Relaxed structures: amorphous As24Si11.5Sb11S53.5

A learned potential made each cell by melting and quenching, and set its density. DFT then relaxed only the atoms.

A cell of the glass (As19S43Sb9Si9), relaxed in r2SCAN-D3:
80
Lattice="13.2015 0 0 0 13.2015 0 0 0 13.2015" pbc="T T T"
As 12.55 4.899 0.002
S 6.228 8.098 -0.001
S 9.387 12.103 0.305
As 1.021 9.007 0.387
S 2.591 0.957 0.64
S 6.473 3.337 0.663
As 6.294 1.116 0.907
S 13.171 2.904 0.987
S 10.519 5.146 0.971
Sb 8.334 8.237 1.302
As 7.878 10.918 1.538
As 11.194 12.584 1.552
Sb 4.684 4.595 1.752
As 5 8.114 1.898
S 11.882 10.523 2.205
As 4.847 10.582 2.666
As 4.761 0.723 2.844
S 13.117 6.448 2.786
S 2.578 10.905 2.804
Si 11.251 5.449 2.964
S 6.846 7.81 3.209
S 4.022 2.849 3.326
As 9.808 0.102 3.477
As 8.641 11.169 3.845
S 11.421 3.602 4.029
S 7.759 3.604 4.055
S 9.852 6.557 4.101
As 10.864 10.067 4.149
S 3.049 6.544 4.198
Sb 1.089 5.018 4.445
S 6.257 0.414 4.523
S 13.102 13.118 4.84
S 4.852 9.908 4.906
Si 2.961 10.85 4.886
As 11.07 12.298 5.334
Sb 9.548 4.48 5.439
Sb 6.13 2.612 5.615
S 3.043 12.779 5.858
S 1.284 10.039 5.961
S 5.973 5.871 6.286
Si 1.068 12.148 6.343
S 0.104 6.23 6.412
Sb 3.618 6.58 6.569
S 2.816 4.234 6.972
S 7.851 2.003 7.337
S 7.666 8.671 7.419
Si 0.941 4.864 7.795
Si 6.922 6.739 7.986
As 10.992 9.92 8.004
As 6.46 12.22 7.978
S 12.927 3.151 8.206
S 0.389 12.611 8.292
S 4.959 10.58 8.501
S 8.468 5.512 8.723
S 5.174 0.613 8.976
As 10.158 12.027 8.986
Si 6.615 2.17 9.072
Si 6.455 9.209 9.094
As 13.111 10.557 9.191
S 5.356 3.837 9.49
S 5.54 7.328 9.539
S 10.629 8.289 9.482
S 1.146 5.681 9.744
As 7.962 12.017 10.047
Si 0.152 3.825 10.188
S 8.057 2.274 10.647
Sb 7.292 4.621 10.771
S 7.471 9.947 10.795
As 11.681 11.671 10.918
S 1.446 2.335 10.997
S 11.56 4.094 11.281
Sb 2.827 10.804 11.447
Sb 10.82 9.267 11.734
S 12.974 8.078 11.941
As 4.441 0.721 12.486
S 3.035 8.596 12.498
S 4.705 11.707 12.807
S 0.94 11.205 12.975
Si 1.778 2.755 13.082
S 2.944 4.544 13.168

A cell of the glass (As19S42Sb9Si9), relaxed in r2SCAN-D3:
79
Lattice="13.1456 0 0 0 13.1456 0 0 0 13.1456" pbc="T T T"
Si 7.117 3.98 0.118
As 5.428 12.13 0.139
S 1.798 11.68 0.187
As 12.46 0.726 0.326
S 8.903 4.6 1.116
S 11.246 12.143 1.094
S 4.26 8.003 1.213
S 6.04 2.633 1.414
S 0.869 7.04 1.517
S 3.172 4.594 1.732
Sb 0.118 10.956 1.899
Si 2.878 6.675 2.134
As 12.889 1.806 2.529
Si 5.022 4.05 2.691
As 2.098 1.178 2.811
S 6.308 5.706 3.04
Si 4.349 8.763 3.236
As 8.15 4.33 3.252
S 3.175 10.523 3.345
S 6.29 9.26 3.801
As 0.338 12.955 3.788
S 9.529 5.895 4.066
S 3.202 7.183 4.179
Sb 4.831 12.148 4.216
S 4.732 2.992 4.5
S 10.368 2.405 4.755
Sb 2.286 2.933 4.803
S 12.226 8.161 4.769
S 9.079 9.736 5.266
Sb 7.582 7.836 5.747
Sb 10.715 4.685 5.919
As 2.933 12.436 6.025
S 7.124 1.201 6.173
Si 10.714 8.736 6.172
As 0.553 8.981 6.332
Si 9.156 1.924 6.403
S 4.907 11.451 6.569
As 2.953 1.519 6.998
S 4.794 5.749 6.996
As 7.818 12.459 7.142
S 9.839 7.202 7.305
S 11.926 10.124 7.308
S 9.927 0.158 7.353
S 9.011 3.764 7.441
S 0.659 7.233 7.755
S 6.374 8.791 7.778
Sb 0.657 0.572 7.952
S 12.983 2.951 8.033
Si 5.655 6.948 8.529
Sb 3.21 5.159 8.785
S 7.312 5.935 9.432
As 8.417 10.556 9.595
S 7.355 12.674 9.559
Sb 12.705 8.432 9.688
S 4.652 3.485 9.909
S 11.161 5 9.912
S 4.067 7.176 9.938
S 1.443 9.971 9.861
As 5.019 12.45 9.921
Si 12.255 3.136 9.991
S 1.819 0.292 10.08
S 10.956 1.557 10.547
Si 6.275 4.58 10.708
S 0.66 6.554 11.185
As 7.076 9.308 11.236
S 9.98 10.891 11.162
Sb 0.359 11.733 11.288
S 7.66 3.093 11.408
S 0.701 3.213 11.425
As 4.963 10.464 11.45
S 4.772 0.559 11.777
As 11.651 5.942 11.86
S 5.895 5.57 12.57
S 12.414 9.194 12.611
As 10.662 2.238 12.705
As 1.242 8.259 12.745
As 8.613 10.421 12.938
As 12.519 3.932 13.063
S 7.667 12.448 13.131

A cell of the glass (As19S43Sb9Si9), relaxed in r2SCAN-D3:
80
Lattice="13.2015 0 0 0 13.2015 0 0 0 13.2015" pbc="T T T"
As 11.032 12.995 0.203
Sb 7.3 12.941 0.387
S 8.334 2.148 0.473
S 10.969 7.477 0.522
S 4.838 0.24 0.694
S 7.729 7.651 0.91
S 0.995 11.243 0.897
S 3.857 3.755 1.041
Sb 11.412 3.975 1.011
S 1.119 1.589 1.222
As 10.17 1.653 1.649
Si 9.454 6.955 1.925
S 10.864 11.44 1.893
S 9.445 4.857 2.269
Si 12.856 11.118 2.552
S 4.312 6.527 3.219
S 13.12 9.212 3.436
S 0.971 4.355 3.667
S 9.452 8.01 3.766
Sb 5.292 4.33 3.865
S 3.145 10.282 3.939
S 7.814 0.558 4.051
S 0.247 12.331 4.213
As 1.878 2.459 4.519
S 6.273 9.212 4.455
Si 5.374 7.321 4.883
S 11.241 2.976 4.979
As 1.146 10.366 4.996
As 9.724 6.294 5.221
Sb 9.466 12.45 5.304
S 6.613 5.71 5.481
As 7.55 2.181 5.592
Sb 1.849 5.666 5.571
As 4.563 10.026 5.721
S 11.917 6.715 5.837
As 3.603 3.66 5.888
As 9.917 1.815 6.319
S 4.614 0.153 6.491
Sb 0.031 2.408 6.542
S 4.139 7.923 6.522
S 9.013 7.442 7.081
S 8.038 11.887 7.15
S 11.777 9.716 7.449
S 1.403 13.029 7.434
S 0.702 4.51 7.476
Si 11.074 7.698 7.492
Sb 6.711 0.679 7.719
Si 3.386 12.79 8.134
Sb 10.326 3.321 8.592
S 7.916 3.587 8.81
S 1.56 7.855 8.888
S 3.573 10.833 8.946
S 6.359 6.79 8.989
S 11.344 12.53 9.255
S 11.395 6.786 9.404
Si 11.188 10.414 9.384
S 9.182 9.868 9.729
Sb 0.518 12.93 9.848
S 3.648 0.753 9.919
S 3.411 4.981 9.97
As 7.978 5.587 10.018
Si 13.088 7.804 10.191
S 13.183 2.103 10.291
As 6.439 11.709 10.364
Si 2.428 6.785 10.537
Si 5.117 6.147 10.577
S 12.528 9.743 10.933
As 4.03 11.913 10.949
As 10.942 2.065 10.961
S 7.419 0.372 11.224
S 4.061 7.776 11.478
S 6.537 5.062 11.717
S 10.838 4.166 11.775
S 0.703 6.656 11.79
As 9.13 10.202 12.002
As 9.131 7.755 12.328
As 6.704 10.233 12.264
As 4.721 2.217 12.822
As 2.272 2.889 12.905
As 0.339 13.131 13.101

A cell of the glass (As19S42Sb9Si9), relaxed in r2SCAN-D3:
79
Lattice="13.1456 0 0 0 13.1456 0 0 0 13.1456" pbc="T T T"
As 4.683 6.258 0.145
As 0.671 11.494 0.164
As 9.761 0.57 0.273
As 0.04 3.818 0.497
As 1.995 9.355 0.48
S 10.902 3.588 0.602
S 4.922 11.32 0.553
S 5.902 4.457 0.68
S 0.32 6.043 0.713
As 11.472 8.73 0.961
Sb 8.838 8.623 1.364
S 8.349 1.812 1.617
As 3.431 10.645 2.131
As 1.769 12.548 2.125
As 4.88 7.643 2.199
Si 9.969 2.942 2.414
S 10.562 7.392 2.52
As 3.013 4.425 2.569
As 0.837 3.296 2.825
S 6.487 6.471 3.207
As 2.698 6.809 3.192
S 0.241 11.226 3.179
S 11.278 1.831 3.711
S 9.42 4.478 3.78
S 8.727 11.402 3.824
S 12.98 4.854 4.107
Si 11.228 3.767 4.692
S 4.559 0.005 4.834
S 5.507 3.478 4.772
S 5.813 9.702 4.805
As 3.341 4.054 5.007
Si 0.794 11.152 5.228
S 3.394 6.344 5.304
Si 7.809 10.181 5.32
S 8.052 1.688 5.476
Sb 6.403 7.398 5.523
S 8.734 8.301 5.62
S 2.682 10.196 5.618
Sb 9.465 12.792 5.736
S 12.197 10.068 5.792
S 1.25 13.062 6.039
Si 3.241 12.218 6.215
Sb 5.744 1.606 6.343
S 11.37 3.96 6.768
S 7.904 11.459 7.052
S 7.59 4.853 7.262
S 0.302 7.489 7.642
Si 12.48 9.363 7.798
Sb 9.311 3.274 7.991
S 4.055 12.221 8.16
S 3.283 3.381 8.537
S 5.952 8.976 8.55
S 10.532 9.383 8.646
Sb 3.822 9.719 8.649
S 10.851 12.976 8.786
As 8.196 6.322 8.934
S 0.316 10.824 9.012
Si 11.42 11.093 9.579
Si 0.735 6.846 9.657
As 8.856 0.231 9.841
S 9.794 4.941 9.788
S 2.868 6.678 9.841
S 0.249 4.786 9.886
Si 2.392 4.583 10.036
As 6.171 5.788 10.286
Sb 3.976 1.888 10.433
S 6.349 2.13 10.738
S 13.072 8.171 11.111
As 8.711 11.216 11.21
S 9.739 1.611 11.377
S 10.95 11.069 11.65
S 1.955 12.404 11.668
S 2.991 3.674 11.849
Sb 3.56 10.56 11.821
Sb 7.418 4.1 11.934
As 6.276 7.621 11.916
As 11.836 6.831 12.494
S 8.365 7.08 12.589
S 8.104 12.203 13.102

A cell of the glass (As20S44Sb8Si10), relaxed in r2SCAN-D3:
82
Lattice="13.2944 0 0 0 13.2944 0 0 0 13.2944" pbc="T T T"
S 2.911 13.291 0.383
S 12.778 0.923 0.453
As 9.919 2.703 0.861
S 5.442 2.431 0.959
S 5.014 5.989 1.149
Sb 2.052 8.186 1.111
S 9.101 6.996 1.153
S 8.026 13.085 1.173
Si 4.11 4.046 1.328
As 11.759 4.222 1.416
As 11.761 8.795 1.37
S 0.399 9.981 1.683
S 6.71 10.083 2.072
S 10.506 10.371 2.317
As 10.195 5.684 2.726
Si 7.096 12.083 2.832
As 12.193 7.096 3.219
Si 4.699 5.967 3.278
S 12.08 3.113 3.374
S 3.506 4.193 3.376
S 5.395 13.183 3.399
As 10.589 1.348 3.596
S 2.003 12.93 3.698
S 8.455 2.144 3.787
Sb 8.481 9.357 3.76
S 3.773 7.637 4.194
S 6.542 5.963 4.349
Sb 3.874 11.454 4.343
S 8.442 11.73 4.453
Sb 0.177 11.902 4.928
S 11.459 8.217 5.068
Si 5.519 7.491 5.484
S 6.54 9.269 5.732
S 10.766 1.359 5.915
Si 8.73 2.014 5.883
S 1.469 10.036 5.92
S 11.17 4.9 6.292
S 0.856 6.358 6.418
Sb 0.162 3.992 6.498
Si 12.061 6.792 6.564
S 8.132 3.864 6.727
S 4.097 12.212 6.694
S 7.479 0.714 7.045
S 0.614 12.98 7.152
Si 2.173 11.551 7.295
S 4.942 6.633 7.38
Si 6.944 2.589 7.946
As 3.288 8.082 7.91
S 4.871 2.98 7.979
S 11.446 7.713 8.417
S 0.341 3.978 8.947
As 4.467 9.919 9.169
As 8.433 10.918 9.214
As 10.401 12.628 9.245
S 2.387 10.904 9.327
As 10.22 6.062 9.405
As 12.762 1.951 9.517
As 8.142 7.517 9.607
S 7.589 2.878 9.939
As 2.76 6.95 10.063
As 6.37 12.156 10.258
Sb 5.255 3.534 10.353
S 1.391 1.362 10.548
S 11.851 11.748 10.499
S 9.173 9.313 10.558
As 8.631 12.834 11.011
S 4.52 1.32 11.082
S 11.569 2.991 11.137
As 0.989 8.413 11.082
As 4.443 8.447 11.165
S 7.375 6.595 11.506
S 10.898 6.458 11.557
S 6.036 11.084 12.148
Sb 0.901 12.883 12.196
As 2.714 9.755 12.346
As 10.981 1.255 12.441
Si 9.116 5.949 12.599
S 0.778 6.87 12.784
S 8.544 3.911 12.853
Si 3.805 1.776 13.029
S 2.61 3.573 13.188
Sb 8.379 11.001 13.194

A cell of the glass (As19S43Sb9Si9), relaxed in r2SCAN-D3:
80
Lattice="13.2015 0 0 0 13.2015 0 0 0 13.2015" pbc="T T T"
S 4.838 3.389 0.044
S 11.433 6.018 0.127
Si 4.706 5.523 0.357
As 0.968 2.865 0.501
As 11.442 8.319 0.461
Sb 0.97 10.942 0.659
S 2.639 5.948 0.763
Sb 8.102 6.108 0.89
As 2.681 1.182 1.146
As 10.59 2.678 1.129
S 3.293 10.774 1.396
As 0.46 8.416 1.584
Si 8.084 9.109 1.713
S 5.837 6.058 2.032
S 9.146 10.902 2.101
S 6.445 0.086 2.176
As 4.156 2.908 2.169
As 2.023 4.329 2.232
S 6.161 9.734 2.401
S 10.067 0.887 2.491
S 9.77 4.196 2.697
S 8.909 7.44 2.767
Si 7.215 11.53 2.925
S 0.373 11.905 2.924
Si 1.545 0.482 3.15
S 12.329 8.579 3.387
S 0.226 2.011 3.773
Sb 8.771 2.33 3.999
S 2.736 9.082 4.219
S 3.204 0.293 4.483
Sb 11.857 0.454 5.037
Sb 0.521 9.62 5.141
S 7.343 11.774 5.071
S 3.588 5.772 5.254
S 6.018 8.485 5.408
S 9.528 8.979 5.668
S 10.389 2.226 5.877
Si 2.914 7.731 5.853
Si 7.577 9.835 5.969
As 2.167 12.3 6.109
S 6.939 5.276 6.681
S 1.02 7.764 6.797
Si 4.927 5.909 6.934
As 6.097 1.818 7.048
As 0.383 0.521 7.177
As 4.762 8.263 7.307
S 10.601 11.891 7.441
S 3.889 12.237 7.556
As 9.896 9.72 7.781
As 12.748 11.521 7.999
S 7.726 0.687 8.131
S 7.686 10.115 8.08
As 6.469 3.847 8.436
S 4.296 4.594 8.493
As 4.362 0.986 8.633
As 12.374 4.533 9.105
S 11.045 1.455 9.514
As 6.316 12.926 9.636
S 10.561 5.77 9.805
S 1.209 2.255 10.15
Sb 3.126 10.383 10.229
S 12.752 11.73 10.247
S 0.516 5.786 10.505
S 9.169 12.043 10.675
As 12.281 2.756 10.825
Si 11.072 12.934 10.829
Si 11.824 6.554 11.304
S 2.741 12.507 11.308
S 6.436 1.036 11.44
S 11.865 8.639 11.416
S 5.332 10.067 11.392
Sb 2.314 3.9 11.611
S 5.065 6.558 11.756
S 2.271 8.717 11.925
S 11.412 0.118 12.846
Sb 8.54 0.165 12.827
S 8.849 2.649 12.886
S 7.937 8.376 12.942
As 4.358 8.559 12.858
Sb 4.485 12.373 13.123
